Relaxed structures from a DFT study of an O vacancy near the interface of amorphous SiO2 on amorphous InGaZnO4 (model 2)

They can include metastable forms and reference structures, such as a clean host or a free molecule. Learned potentials proposed many of the starting structures, and made any amorphous part.

A periodic cell (Ga20In20O149Si35Zn20), relaxed in HSE06:
244
Lattice="11 0 0 0 11 0 0 0 26.7144" pbc="T T T"
O 6.955 1.462 0.139
In 8.406 5.784 0.098
Zn 9.024 1.166 0.21
O 3.449 9.066 0.151
O 7.246 3.96 0.54
Zn 10.722 3.515 0.636
O 6.748 6.953 0.703
O 6.765 9.498 0.904
Zn 5.862 0.186 0.975
O 9.729 10.55 0.976
Ga 2.499 10.52 1.137
Zn 2.626 7.57 1.233
O 9.687 7.804 1.203
O 3.965 6.281 1.697
O 4.201 0.038 1.802
O 9.501 2.398 1.759
Zn 2.352 2.565 1.75
O 1.382 9.181 1.822
O 0.999 4.07 2.043
O 9.078 5.339 2.086
O 1.614 0.863 2.18
In 8.476 9.235 2.221
Zn 10.7 6.597 2.308
Zn 10.546 0.742 2.445
In 7.898 3.443 2.586
In 5.744 6.666 2.553
O 1.482 6.843 2.93
O 3.531 3.364 2.974
In 2.854 5.277 3.192
O 6.601 2.027 3.373
O 7.467 7.656 3.428
Ga 4.538 10.285 3.479
O 8.92 10.8 3.521
O 6.758 5.092 3.628
Ga 1.611 8.604 3.642
O 3.506 8.785 3.721
In 0.079 3.634 3.835
Ga 8.497 5.996 3.815
O 6.336 10.21 3.77
Zn 4.805 2.414 4.036
O 0.133 1.659 4.24
Zn 1.894 0.845 4.293
Ga 7.358 0.671 4.404
O 9.149 4.075 4.383
O 4.443 6.287 4.403
O 10.067 6.747 4.402
O 3.847 0.643 4.518
O 0.902 10.026 4.629
Zn 10.07 0.102 5.146
O 1.54 4.674 5.082
Zn 6.879 8.695 5.102
Ga 5.731 5.169 5.314
Ga 3.707 7.732 5.448
O 1.777 7.798 5.537
O 8.606 1.346 5.633
O 4.559 3.688 5.591
O 5.021 9.023 5.964
Ga 2.764 3.655 6.14
In 0.239 6.371 6.102
O 6.636 6.738 6.123
O 8.298 9.578 6.103
O 6.154 0.983 6.255
O 2.328 1.851 6.27
In 9.003 3.248 6.383
O 7.04 4.237 6.394
In 4.31 0.07 6.527
Ga 1.085 9.509 6.472
O 10.987 0 6.926
O 3.945 6.703 7.029
O 9.541 5.327 7.077
Zn 7.84 0.395 7.28
Zn 6.146 2.71 7.27
Ga 7.729 5.804 7.313
O 2.689 9.899 7.271
Ga 0.87 1.523 7.407
O 10.844 3.037 7.382
O 10.86 8.348 7.441
Zn 5.545 7.756 7.487
Ga 9.037 8.847 7.577
O 2.806 4.145 7.897
O 8.04 2.284 8.126
O 1.04 6.115 8.16
O 8.204 7.401 8.338
Ga 2.947 5.982 8.366
O 4.399 0.625 8.599
Zn 10.912 4.553 8.594
O 8.358 10.126 8.784
Zn 3.315 2.533 8.882
O 5.395 3.083 9.006
O 1.632 1.49 9.083
O 7.169 5.27 9.056
O 5.413 8.749 9.056
Ga 0.636 7.829 9.224
In 3.537 9.71 9.177
O 2.545 7.748 9.544
Ga 8.594 2.704 9.807
O 4.152 5.775 9.812
Ga 8.68 6.198 9.817
Ga 5.637 4.669 9.915
O 0.477 9.579 10.044
Zn 9.811 10.581 10.026
O 9.476 4.399 10.126
O 9.946 1.515 10.186
O 10.294 7.09 10.228
In 7.019 8.982 10.295
In 5.282 1.364 10.401
Ga 0.675 1.995 10.541
O 3.702 2.647 10.857
O 1.035 3.787 10.916
O 7.348 2.163 11.098
Ga 3.672 7.072 11.147
O 3.459 10.556 11.061
O 7.847 7.15 11.177
O 6.081 10.653 11.292
O 8.7 9.746 11.526
Ga 2.736 3.89 11.697
O 5.927 4.761 11.74
In 1.544 10.101 11.744
Zn 10.563 4.671 11.921
O 5.265 7.867 11.889
O 0.909 1.092 12.114
In 9.631 7.956 12.244
O 2.99 5.663 12.257
O 2.672 8.249 12.277
In 7.611 0.409 12.438
Zn 6.914 3.397 12.675
O 10.747 6.314 12.829
In 6.666 6.431 12.771
In 4.364 9.641 12.754
Zn 1.44 7.03 13.177
O 0.281 9.06 13.296
O 6.194 1.832 13.495
O 2.617 3.403 13.468
O 10.335 3.448 13.626
O 8.073 4.718 13.564
O 8.146 7.575 13.836
O 2.423 10.469 13.797
O 8.945 0.665 13.875
In 0.956 2.105 13.896
O 5.576 10.475 14.171
In 3.467 5.072 14.283
O 5.277 6.204 14.422
Si 1.118 9.842 14.48
Si 9.17 4.073 14.596
Si 5.613 0.981 14.755
O 0.151 0.05 15.006
O 2.165 6.49 15.069
O 4.166 1.538 15.234
Si 9.513 10.947 15.166
Si 8.161 8.078 15.371
O 8.984 9.451 15.374
O 8.311 2.999 15.457
O 4.023 8.213 15.622
O 1.643 2.434 15.743
Si 5.297 7.219 15.718
O 1.429 8.895 15.743
O 9.86 4.985 15.769
O 6.596 8.133 15.812
O 6.596 1.123 16.049
Si 2.514 7.75 16.042
Si 3.167 2.395 16.146
O 3.865 3.974 16.18
O 9.176 0.751 16.516
Si 7.979 1.826 16.508
O 8.841 7.184 16.512
O 5.095 6.203 16.961
Si 9.399 5.8 17.093
Si 4.658 4.729 17.44
O 2.532 7.475 17.616
O 3.19 1.914 17.674
O 5.928 3.875 17.854
O 8.255 5.023 17.927
O 7.957 2.385 18.023
O 10.557 6.145 18.169
O 0.81 0.754 18.537
Si 7.399 3.803 18.53
O 3.67 4.827 18.683
Si 2.097 1.741 18.84
Si 2.578 7.901 19.172
O 1.493 3.161 19.305
O 2.966 9.449 19.385
O 10.019 9.723 19.372
Si 10.965 0.015 19.716
Si 10.879 6.506 19.721
O 1.152 7.49 19.78
O 3.02 1.058 19.986
O 3.676 7.063 19.99
O 7.354 3.854 20.138
Si 3.831 5.477 20.165
O 9.965 1.044 20.495
O 0.163 5.105 20.5
O 9.725 7.369 20.472
Si 2.705 10.574 20.532
Si 1.323 3.986 20.683
Si 9.38 8.938 20.683
O 5.287 5.279 20.756
O 1.113 10.548 20.786
O 2.691 4.776 21.058
O 7.804 9.049 21.072
Si 6.5 4.446 21.385
O 1.066 2.869 21.819
O 3.558 10.341 21.849
O 9.963 9.884 21.936
Si 9.521 0.498 21.963
O 5.857 3.244 22.246
O 7.939 0.396 22.29
O 7.359 5.445 22.281
Si 7.502 9.811 22.531
O 5.91 9.733 22.766
O 10.185 1.477 23.045
Si 4.561 10.547 23.082
Si 0.576 2.28 23.227
O 4.954 1.079 23.378
O 9.605 4.913 23.438
O 8.885 7.355 23.379
Si 8.282 5.857 23.54
Si 5.323 2.62 23.616
O 1.514 1.26 24.076
O 3.953 3.321 24.186
Si 8.819 8.751 24.225
O 0.546 3.507 24.256
O 0.899 6.031 24.276
O 3.825 9.957 24.387
Si 10.779 4.885 24.519
O 6.469 2.855 24.75
O 3.155 7.396 24.776
O 10.226 9.284 24.786
O 7.568 5.679 24.946
Si 2.026 6.398 25.374
Si 3.926 8.693 25.379
O 5.494 8.337 25.483
O 8.044 8.383 25.637
Si 1.241 1.298 25.688
Si 3.469 3.548 25.71
O 2.762 4.991 25.867
O 10.234 4.906 26.063
O 10.81 1.854 26.19
O 2.4 2.399 26.3
O 1.518 10.832 26.288
Si 6.369 2.933 26.37
Si 6.708 8.299 26.508
O 1.273 7.163 26.581
O 4.771 3.233 26.661
In 10.94 9.061 26.711

A periodic cell (Ga40In40O299Si70Zn40, charge +2), relaxed in HSE06:
489
Lattice="11 11 0 -11 11 0 0 0 26.7144" pbc="T T T"
In -2.694 5.683 0.029
O -7.467 9.034 0.125
In -0.055 9.101 0.095
O 3.294 9.138 0.064
In 0.103 19.981 0.117
Zn 9.061 12.075 0.231
Zn -1.955 12.267 0.222
O 7.051 12.347 0.177
O -4.012 12.589 0.189
In -2.475 16.957 0.307
O -3.72 3.86 0.501
O -3.711 15.144 0.465
Zn -0.309 3.49 0.635
Zn -0.332 14.68 0.636
O 6.869 7.141 0.676
O -4.27 6.918 0.752
O -4.156 9.515 0.877
O 9.801 10.447 0.994
O -1.279 10.646 0.966
Zn -5.054 11.212 0.955
Ga -8.409 10.512 1.11
Ga 2.491 10.618 1.109
Zn 2.619 7.615 1.218
O 6.593 9.587 1.204
Zn 2.714 18.535 1.223
O -1.308 18.729 1.183
O -1.231 7.94 1.4
Zn 6.021 11.486 1.544
O 4.024 6.368 1.672
Zn 2.303 13.643 1.729
O 3.991 17.232 1.729
O -1.496 2.343 1.754
Zn 2.33 2.568 1.772
O 1.405 9.248 1.817
O -6.723 11.027 1.775
O 4.183 11.043 1.846
O -1.507 13.502 1.774
O 1.479 20.15 1.795
O 0.977 4.056 2.026
O -1.947 5.341 2.025
O 0.959 15.158 2.038
O -9.335 11.83 2.148
O 1.588 11.936 2.166
O -1.867 16.334 2.192
Zn -0.287 6.563 2.309
In 8.479 9.222 2.264
In -2.517 9.295 2.299
Zn -0.412 0.732 2.447
Zn -0.277 17.593 2.45
Zn -0.467 11.802 2.453
In -3.09 3.409 2.574
In -5.251 6.661 2.603
In 5.771 6.731 2.583
In -3.11 14.467 2.642
O 1.513 6.862 2.896
O -7.439 14.407 2.913
O 1.521 17.867 2.944
O 3.51 14.37 2.964
In 2.893 5.316 3.167
O 6.541 12.885 3.201
In 2.872 16.287 3.249
O -4.403 13.044 3.385
O -3.531 7.642 3.461
O 7.504 7.657 3.456
Ga -6.411 10.293 3.47
Ga 4.482 10.258 3.506
O 8.895 10.807 3.517
O -2.071 10.879 3.54
O -4.24 5.045 3.623
Ga 1.592 8.616 3.636
O -4.235 16.113 3.628
O -7.44 8.789 3.717
O 3.485 8.756 3.741
Ga 1.677 19.606 3.662
Ga -2.5 5.98 3.778
O -4.614 10.215 3.765
O 6.287 10.211 3.837
In 0.071 14.66 3.845
In 0.096 3.644 3.85
Ga -2.499 16.986 3.928
Zn -6.21 13.435 4.018
Zn 4.759 13.392 4.027
O 0.16 1.651 4.201
O 0.128 12.693 4.247
O -1.865 4.034 4.339
Zn -9.082 11.835 4.309
Zn 1.88 11.868 4.296
O 4.46 6.302 4.394
O -0.905 6.663 4.38
O -1.854 15.102 4.442
O 4.458 17.292 4.431
O -0.918 17.774 4.448
O -7.123 11.647 4.5
O 3.826 11.639 4.542
Ga -3.652 11.705 4.461
Ga 7.314 11.657 4.464
O 0.898 10.038 4.629
O 0.922 21.022 4.604
O 1.559 4.678 5.06
Zn -4.101 8.689 5.129
Zn 10.068 11.12 5.13
O 1.547 15.689 5.087
Zn 6.865 8.701 5.151
Zn -0.927 11.127 5.167
Ga -5.282 16.175 5.332
Ga 5.742 16.155 5.326
Ga -7.263 7.743 5.482
Ga 3.688 7.729 5.461
O 1.761 7.798 5.535
O 1.808 18.806 5.546
O 8.605 12.372 5.605
O -6.451 14.694 5.569
O 4.555 14.679 5.561
O -2.379 12.379 5.668
O -5.951 9.033 5.978
O 5.005 9.015 5.988
Ga 2.762 3.657 6.133
In 0.236 6.373 6.114
O -4.362 6.727 6.131
O 6.652 6.75 6.112
O -2.676 9.585 6.102
O 8.305 9.599 6.107
O -4.822 11.983 6.243
O 6.165 11.992 6.224
O -8.671 12.847 6.239
Ga 2.767 14.659 6.15
In 0.255 17.385 6.157
O 2.32 12.864 6.271
In -1.989 3.262 6.38
O -3.96 4.223 6.398
In -1.976 14.268 6.443
O -3.969 15.251 6.403
Ga 1.081 9.517 6.477
In -6.671 11.072 6.524
In 4.314 11.068 6.54
Ga 1.095 20.515 6.466
O -0.008 0.007 6.892
O -0.007 11.014 6.934
O 3.953 6.667 7.012
O -1.462 5.319 7.062
O -1.458 16.343 7.098
O 3.965 17.717 7.054
Ga -3.268 5.799 7.32
O -8.301 9.909 7.261
O 2.687 9.899 7.274
Zn -3.131 11.407 7.309
Zn 7.872 11.408 7.292
Zn -4.835 13.709 7.283
Zn 6.163 13.702 7.299
Ga -3.272 16.816 7.325
Ga 0.879 1.524 7.395
O -0.138 3.045 7.352
O -0.139 8.351 7.443
Ga 0.879 12.531 7.426
O -0.133 14.057 7.428
O -0.128 19.354 7.441
Zn 5.529 7.741 7.504
Zn -5.424 7.755 7.514
Ga -1.962 8.85 7.591
Ga -1.954 19.855 7.583
O 2.801 4.136 7.89
O 2.828 15.161 7.9
O -2.959 13.297 8.15
O 8.053 13.282 8.118
O 1.037 6.109 8.155
O 1.055 17.12 8.186
O -2.798 7.397 8.334
O -2.802 18.417 8.342
Ga 2.941 5.974 8.362
Ga 2.964 16.996 8.387
Zn -0.076 4.54 8.602
O -6.586 11.627 8.589
O 4.417 11.622 8.595
Zn -0.037 15.544 8.675
O -2.64 10.128 8.794
O 8.372 10.135 8.786
Zn -7.674 13.533 8.879
Zn 3.324 13.552 8.896
O -5.604 14.083 9.005
O 5.395 14.08 9.018
O -3.829 5.264 9.059
O 5.406 8.743 9.065
O -5.578 8.766 9.066
O -9.359 12.486 9.066
O 1.656 12.489 9.093
O -3.835 16.282 9.061
Ga 0.637 7.837 9.229
In -7.459 9.718 9.178
In 3.531 9.716 9.184
Ga 0.647 18.841 9.245
O 2.545 7.746 9.527
O 2.555 18.76 9.558
Ga -2.401 2.703 9.808
O 4.149 5.774 9.8
Ga -2.319 6.201 9.822
Ga -2.402 13.707 9.834
O 4.16 16.785 9.829
Ga -2.318 17.202 9.822
Ga -5.366 15.67 9.912
Ga 5.64 15.669 9.927
O 0.483 9.587 10.048
Zn -1.191 10.579 10.044
Zn 9.82 10.582 10.041
O -1.517 4.398 10.111
O -1.53 15.406 10.146
O 0.491 20.587 10.055
O -1.042 1.517 10.167
O -0.708 7.098 10.224
O -1.046 12.518 10.186
O -0.705 18.096 10.227
In -3.996 8.978 10.338
In 7.022 8.976 10.294
In -5.72 12.357 10.409
In 5.264 12.355 10.425
Ga 0.688 1.992 10.53
Ga 0.684 12.996 10.541
O -7.3 13.641 10.85
O 1.043 3.788 10.894
O 3.7 13.663 10.871
O 1.034 14.806 10.876
Ga 3.674 7.072 11.136
O -7.529 10.568 11.061
O 3.463 10.572 11.065
O -3.658 13.156 11.107
O 7.351 13.16 11.09
O -3.15 7.144 11.186
Ga 3.685 18.086 11.167
O -3.152 18.15 11.182
O 6.088 10.644 11.289
O -4.922 10.659 11.328
O -2.304 9.75 11.542
O 8.71 9.741 11.526
Ga 2.742 3.894 11.684
Ga 2.726 14.91 11.701
O -5.097 15.763 11.739
O 5.922 15.763 11.748
In -9.44 10.107 11.759
In 1.543 10.105 11.754
Zn -0.433 4.667 11.906
O -5.714 7.882 11.895
O 5.263 7.86 11.889
Zn -0.432 15.678 11.925
O 0.912 1.095 12.107
O 0.913 12.098 12.115
O 2.989 5.666 12.245
In -1.371 7.953 12.255
O 2.669 8.252 12.257
O 2.988 16.68 12.266
In -1.367 18.956 12.253
O 2.695 19.267 12.3
In 7.619 11.408 12.427
In -3.381 11.413 12.464
Zn -4.12 14.392 12.666
Zn 6.906 14.39 12.668
O -0.254 6.307 12.818
In -4.33 6.425 12.788
In 4.36 9.632 12.752
In -6.615 9.663 12.765
O -0.237 17.323 12.829
In -4.34 17.428 12.771
Zn 1.44 7.023 13.155
Zn 1.438 18.071 13.212
O 0.271 9.054 13.3
O 0.302 20.054 13.325
O 2.637 3.401 13.455
O -2.928 4.718 13.54
O -4.796 12.832 13.521
O 6.189 12.813 13.469
O 2.563 14.436 13.471
O -2.957 15.71 13.549
O -0.666 3.439 13.6
O -0.7 14.426 13.589
O -2.854 7.581 13.849
O -8.571 10.496 13.806
O 2.41 10.454 13.805
O -2.86 18.573 13.836
In 0.966 2.112 13.885
O -2.05 11.698 13.9
O 8.953 11.666 13.863
In 0.929 13.103 13.896
O -5.411 10.478 14.208
O 5.566 10.461 14.17
In 3.481 5.072 14.267
In 3.438 16.096 14.294
O -5.735 6.21 14.431
O 5.281 6.207 14.439
Si 1.104 9.831 14.492
Si 1.133 20.861 14.5
Si -1.834 4.062 14.566
Si -1.854 15.062 14.563
Si 5.6 11.973 14.732
Si -5.378 11.988 14.783
O 2.164 6.481 15.034
O 0.141 11.039 15.025
O -10.847 11.065 15.013
O 2.168 17.527 15.12
Si -1.497 10.966 15.191
Si 9.513 10.953 15.158
O -6.832 12.545 15.241
O 4.149 12.542 15.183
O -2.704 2.987 15.415
Si -2.828 8.081 15.386
O -2.056 9.481 15.389
O 8.983 9.456 15.366
Si -2.845 19.088 15.366
O -2.693 14.028 15.492
O 4.008 8.211 15.639
O 1.65 2.479 15.729
O -1.151 4.965 15.745
Si -5.702 7.207 15.74
Si 5.291 7.229 15.731
O -6.956 8.229 15.662
O 1.623 13.417 15.742
O -1.131 16.005 15.685
O 6.594 8.139 15.823
O 1.415 8.876 15.752
O 1.457 19.94 15.78
O -4.383 8.087 15.86
Si 2.498 7.725 16.027
O 6.574 12.128 16.033
O -4.41 12.157 16.091
Si -7.828 13.418 16.136
Si 3.155 13.379 16.115
Si 2.532 18.788 16.09
O 3.899 3.983 16.193
O 3.84 14.961 16.163
O -2.083 7.205 16.502
O -1.826 11.777 16.543
O 9.157 11.75 16.508
Si 7.962 12.829 16.479
Si -3.021 12.854 16.547
O -2.153 18.196 16.505
O -5.939 6.183 16.972
O 5.087 6.227 16.989
Si -1.548 16.807 17.017
Si -1.615 5.78 17.064
Si 4.614 15.709 17.434
Si 4.677 4.744 17.455
O 2.496 7.377 17.59
O 3.199 12.871 17.636
O -7.835 12.928 17.662
O 2.552 18.558 17.677
O -2.826 5.048 17.847
O 5.87 14.848 17.874
O -5.019 14.952 17.896
O -2.638 16.045 17.94
O 7.945 13.404 17.989
O -0.309 17.129 18.01
O -3.033 13.425 18.069
O -0.466 6.029 18.174
O 0.832 11.627 18.425
O 0.718 0.827 18.462
Si -3.634 3.815 18.491
Si -3.544 14.87 18.549
O 3.696 4.778 18.714
O 3.597 15.807 18.658
Si 2.075 12.657 18.762
Si -8.959 12.767 18.792
Si 2.521 7.839 19.134
O -0.933 20.66 19.12
O 1.43 14.055 19.243
O 1.44 3.179 19.28
O 2.957 9.38 19.304
O -1.038 9.637 19.269
Si 2.572 18.883 19.255
O -8.062 9.414 19.591
Si -0.046 10.905 19.593
Si 10.866 11.025 19.576
Si -0.102 17.421 19.586
Si -0.163 6.448 19.709
O 1.085 7.467 19.741
O 1.122 18.439 19.811
O 2.975 11.99 19.938
O -8.063 12.061 19.942
O 3.585 7.012 20.012
O -3.636 3.874 20.099
O 3.645 17.992 20.051
Si 3.782 5.435 20.191
O -3.591 15.029 20.175
Si 3.761 16.394 20.164
O -1.362 18.244 20.238
O -1.002 11.996 20.337
O -1.347 7.297 20.426
Si 2.662 10.497 20.447
O 9.724 11.834 20.439
O 0.081 16.021 20.372
Si -1.604 19.83 20.353
O 0.147 5.085 20.546
Si -1.702 8.865 20.579
O 7.76 8.976 20.606
Si -8.427 10.636 20.589
Si 1.237 14.9 20.6
Si 1.28 3.94 20.694
O 1.073 10.421 20.691
O -10.034 10.631 20.716
O 5.242 5.328 20.831
O 5.188 16.113 20.781
O -3.297 8.952 20.929
O 2.587 15.695 21.014
O 2.676 4.68 21.084
Si 6.494 15.398 21.361
Si -4.512 15.527 21.399
Si -1.583 11.437 21.746
O -1.056 20.577 21.722
O 0.979 2.773 21.779
O -1.157 9.836 21.809
O 3.533 10.27 21.761
O -3.203 11.43 21.806
O 0.897 13.854 21.77
Si 9.537 11.18 21.921
O -7.773 10.6 22.037
Si 7.369 9.457 22.096
O -3.698 5.476 22.217
Si -3.747 9.925 22.177
O 5.995 14.141 22.245
O -5.343 9.856 22.287
O -5.048 14.313 22.291
O -3.737 16.616 22.387
O 5.847 9.443 22.528
O 8.006 10.902 22.46
Si 4.582 10.412 22.949
O -0.974 12.316 22.931
O -0.767 1.155 22.978
Si -6.523 10.649 23.037
O 8.124 8.198 23.105
Si 0.239 13.351 23.139
Si 0.519 2.141 23.183
O 5.132 11.897 23.224
O -1.241 16.944 23.271
Si -2.745 17.436 23.279
O -1.457 4.916 23.388
O -2.161 7.349 23.379
O -5.957 12.121 23.414
Si -2.785 5.85 23.493
Si 5.44 13.447 23.573
Si -5.623 13.67 23.646
O -3.146 9.665 23.671
O -0.382 14.631 23.872
O -9.477 12.222 24.073
O 1.328 12.628 24.091
O 0.341 3.366 24.19
O 4.061 14.109 24.168
O -7.007 14.348 24.197
O 0.879 5.897 24.295
O 3.868 9.858 24.268
O 1.135 16.776 24.268
Si -2.109 8.624 24.376
O -7.029 9.966 24.397
Si -0.331 16.132 24.389
Si -0.302 4.801 24.481
O 6.571 13.645 24.728
O 3.257 18.397 24.73
O 3.088 7.351 24.777
O -4.477 13.995 24.766
Si -2.329 19.362 24.773
O -3.529 5.609 24.875
O -0.684 9.149 24.851
O -2.93 17.769 24.901
O -0.81 19.625 24.957
Si 1.972 6.34 25.4
Si -6.953 8.677 25.359
Si 3.838 8.672 25.355
Si 2.214 17.318 25.351
O -5.381 8.327 25.465
O 5.387 8.289 25.625
Si 3.488 3.538 25.726
O 7.718 9.219 25.692
Si -9.723 12.259 25.69
Si 1.189 12.467 25.7
Si 3.61 14.47 25.681
O -2.809 8.14 25.788
O 3.062 15.979 25.808
O 2.749 4.955 25.898
O -0.895 16.089 25.93
O -0.849 4.825 26.023
O -0.151 1.781 26.225
O -0.22 13.071 26.202
O -9.44 10.769 26.258
O 1.487 10.996 26.254
O -8.555 13.353 26.279
O 2.395 13.506 26.297
Si 6.458 13.775 26.344
Si -4.594 14.041 26.393
O 1.403 18.058 26.541
O 1.239 7.097 26.617
Si -4.221 8.257 26.555
O 4.864 14.062 26.641
Si 6.55 8.571 26.671
O -6.198 14.28 26.674
